Crystal record: Ni6Zn2C (Fm-3m)

The starting structure is a guess, made by putting other elements into another crystal's structure, and relaxing or resizing it with learned potentials.

How was it computed?
r2SCAN: meta-GGA DFT (our DFT code), gave the structure
HSE06: hybrid DFT (our DFT code), relaxed for itself
PBEsol: plane-wave DFT (our DFT code), relaxed for itself

Computing times, on virtual CPUs of a shared AMD EPYC server
Method | k-points | One run
r2SCAN (our DFT code) | 8×8×8 | 27 s on 1 CPU
PBEsol (our DFT code) | 8×8×8 | 18 s on 1 CPU
MS-PBEl (VASP) | 8×8×8 | not given
revTPSS (VASP) | 8×8×8 | not given
HSEsol (our DFT code) | 8×8×8 | 28 s on 8 CPUs
HSE06 (our DFT code) | 8×8×8 | 28 s on 8 CPUs
PBEsol+DMFT (w2dynamics) | 14×14×14 | not given
One run is the wall time to compute the 9-atom cell from scratch, at fixed geometry with those k-points, plus any analysis of its bands, orbitals and charges, which differs between methods. DMFT's k-points and times are for primitive cells, which can have fewer atoms, and one run covers its bands and all the iterations of its loop.

The properties listed below are for a state with no moment on Ni. The formation energy's elemental references include diamond-cubic C. The resistivity is only the part that phonons cause in a perfect, ordered crystal, by the Boltzmann equation with harmonic phonons and no thermal expansion. In tests, half of 74 compounds measured 1.1 to 2 times r2SCAN's value, or 1.2 to 2.1 times PBEsol's, in part from their defects. A quarter measured more, carbides often several times as much, and a few about a third less than was computed. HSE06 tends to make a metal's bands too wide and its moments too large, so a GGA is often nearer to measurement.

Where are the atoms?
The crystal is cubic (Fm-3m). Its primitive cell in fractional coordinates:
a, b, c = 5.109, 5.109, 5.109 Å; α, β, γ = 60°, 60°, 60°
C 0 0 0
Ni 0.7434 0.2566 0.2566
Ni 0.2566 0.7434 0.7434
Ni 0.2566 0.7434 0.2566
Ni 0.7434 0.2566 0.7434
Ni 0.2566 0.2566 0.7434
Ni 0.7434 0.7434 0.2566
Zn 0.25 0.25 0.25
Zn 0.75 0.75 0.75

What does the calculation predict?
Property | r2SCAN | HSE06 | PBEsol
Formation energy (eV/atom) | −0.183 | −0.147 | −0.221
Volume per atom (Å³) | 10.48 | 10.54 | 10.39
Resistivity from phonons at 300 K (mean over directions), in μΩ cm | 14.0 | n/a | n/a
Bulk modulus (GPa) | n/a | 193 | 212

It has no band gap in r2SCAN, and the states at the Fermi level are mainly Ni d. It has none in HSEsol or HSE06 either. Dynamical mean-field theory (PBEsol+DMFT in w2dynamics; U = 8.5 eV and J = 0.93 eV on Ni d) describes the paramagnet at 600 K. Such results depend on U and J. The paramagnet is a Fermi liquid. It has a mass enhancement of 1.3 and no large unscreened d moment.

What is known of its stability?
At 0 K, r2SCAN finds no imaginary vibration in a supercell of 72 atoms.